Relaxed structures from a DFT study of these cases:
- CaHfO3 (Pnma)
- perovskite CaHfO3; stress-free
- ilmenite-type CaHfO3; stress-free
- 4H hexagonal CaHfO3; stress-free
- defect-pyrochlore CaHfO3; stress-free

They can include metastable forms, forms that only their symmetry keeps from distorting, and reference structures, such as a clean host or a free molecule. Many lattices were held, and may come from another functional. Learned potentials proposed many of the starting structures, and made any amorphous part.

A crystal, started in the ilmenite structure (CaHfO3), relaxed in PBEsol with the lattice free:
{"group": "R-3", "cell": {"a": 5.523, "c": 15.122}, "sites": [["Ca", "6c", 0, 0, 0.362], ["Hf", "6c", 0, 0, 0.1505], ["O", "18f", 0.0215, 0.6299, 0.423]]}

A crystal, started in the ilmenite structure (CaHfO3), loosely relaxed in r2SCAN+rVV10 with the lattice free:
{"group": "R-3", "cell": {"a": 5.528, "c": 15.132}, "sites": [["Ca", "6c", 0, 0, 0.3621], ["Hf", "6c", 0, 0, 0.1506], ["O", "18f", 0.021, 0.6296, 0.4232]]}

A crystal, started in the ilmenite structure (CaHfO3), loosely relaxed in LDA with the lattice free:
{"group": "R-3", "cell": {"a": 5.48, "c": 14.917}, "sites": [["Ca", "6c", 0, 0, 0.3619], ["Hf", "6c", 0, 0, 0.1499], ["O", "18f", 0.0226, 0.6309, 0.4225]]}

A crystal, started in the hexagonal perovskite structure (CaHfO3), relaxed in PBEsol with the lattice free:
{"group": "P31c", "cell": {"a": 5.633, "c": 10.016}, "sites": [["Ca", "2a", 0, 0, 0.3928], ["Ca", "2b", "1/3", "2/3", 0.7151], ["Hf", "2b", "1/3", "2/3", 0.1134], ["Hf", "2b", "1/3", "2/3", 0.4055], ["O", "6c", 0.0083, 0.3817, 0.5185], ["O", "6c", 0.0756, 0.6989, 0.2668]]}

A crystal, started in the hexagonal perovskite structure (CaHfO3), loosely relaxed in r2SCAN+rVV10 with the lattice free:
{"group": "P31c", "cell": {"a": 5.635, "c": 10.011}, "sites": [["Ca", "2a", 0, 0, 0.3944], ["Ca", "2b", "1/3", "2/3", 0.7158], ["Hf", "2b", "1/3", "2/3", 0.1133], ["Hf", "2b", "1/3", "2/3", 0.4053], ["O", "6c", 0.0081, 0.3819, 0.5182], ["O", "6c", 0.0769, 0.7004, 0.2666]]}

A crystal, started in the hexagonal perovskite structure (CaHfO3), loosely relaxed in LDA with the lattice free:
{"group": "P31c", "cell": {"a": 5.573, "c": 9.934}, "sites": [["Ca", "2a", 0, 0, 0.3931], ["Ca", "2b", "1/3", "2/3", 0.7135], ["Hf", "2b", "1/3", "2/3", 0.1133], ["Hf", "2b", "1/3", "2/3", 0.4056], ["O", "6c", 0.0093, 0.3788, 0.5191], ["O", "6c", 0.0743, 0.6985, 0.2667]]}

A crystal, started in the pyrochlore structure (4 Ca, 4 Hf and 12 O atoms), relaxed in PBEsol with the lattice free:
20
Lattice="4.4854 4.565 0.1315 4.7307 -0.1136 5.6768 4.7108 -0.3547 -5.6564" pbc="T T T"
Ca 7.105 2.299 -4.421
Ca 4.694 0.142 -4.084
O 6.659 0.697 -2.615
O 8.943 3.646 -1.853
Ca 8.605 1.295 -1.502
Hf 3.232 0.743 -1.39
Ca 5.2 3.345 -1.352
Hf 10.935 3.499 -1.447
O 12.719 3.677 -0.344
O 4.478 1.594 0.058
O 6.849 4.102 0.14
O 7.75 1.487 0.525
O 10.053 3.598 0.539
Hf 5.953 0.906 1.372
Hf 8.119 3.263 1.464
O 6.248 2.756 2.393
O 4.445 0.16 2.549
O 11.551 4.263 2.753
O 8.867 1.897 2.89
O 6.283 1.774 4.864

A crystal, started in the pyrochlore structure (4 Ca, 4 Hf and 12 O atoms), loosely relaxed in r2SCAN+rVV10 with the lattice free:
20
Lattice="4.4772 4.5773 0.1405 4.7249 -0.1059 5.6917 4.6755 -0.3409 -5.6469" pbc="T T T"
Ca 7.101 2.31 -4.394
Ca 4.734 0.123 -4.106
O 6.606 0.746 -2.559
O 8.904 3.666 -1.815
Ca 8.595 1.316 -1.48
Hf 3.218 0.746 -1.393
Ca 5.214 3.316 -1.36
Hf 10.904 3.536 -1.404
O 12.695 3.704 -0.313
O 4.462 1.597 0.066
O 6.8 4.159 0.182
O 7.698 1.515 0.526
O 10.025 3.624 0.568
Hf 5.924 0.916 1.392
Hf 8.085 3.276 1.47
O 6.203 2.791 2.404
O 4.4 0.164 2.547
O 11.505 4.287 2.788
O 8.815 1.91 2.897
O 6.274 1.803 4.877

A crystal, started in the pyrochlore structure (4 Ca, 4 Hf and 12 O atoms), loosely relaxed in LDA with the lattice free:
20
Lattice="4.4024 4.5477 0.1958 4.6969 -0.085 5.6418 4.5671 -0.381 -5.5321" pbc="T T T"
Ca 6.939 2.297 -4.256
Ca 4.625 0.116 -4.04
O 6.515 0.731 -2.491
O 8.758 3.637 -1.692
Ca 8.487 1.297 -1.417
Hf 3.133 0.734 -1.34
Ca 5.097 3.278 -1.289
Hf 10.75 3.507 -1.302
O 12.511 3.669 -0.179
O 4.358 1.568 0.121
O 6.641 4.083 0.252
O 7.618 1.487 0.571
O 9.892 3.611 0.642
Hf 5.846 0.911 1.412
Hf 7.982 3.25 1.5
O 6.121 2.728 2.46
O 4.349 0.118 2.57
O 8.725 1.889 2.909
O 11.351 4.252 2.85
O 6.196 1.81 4.919
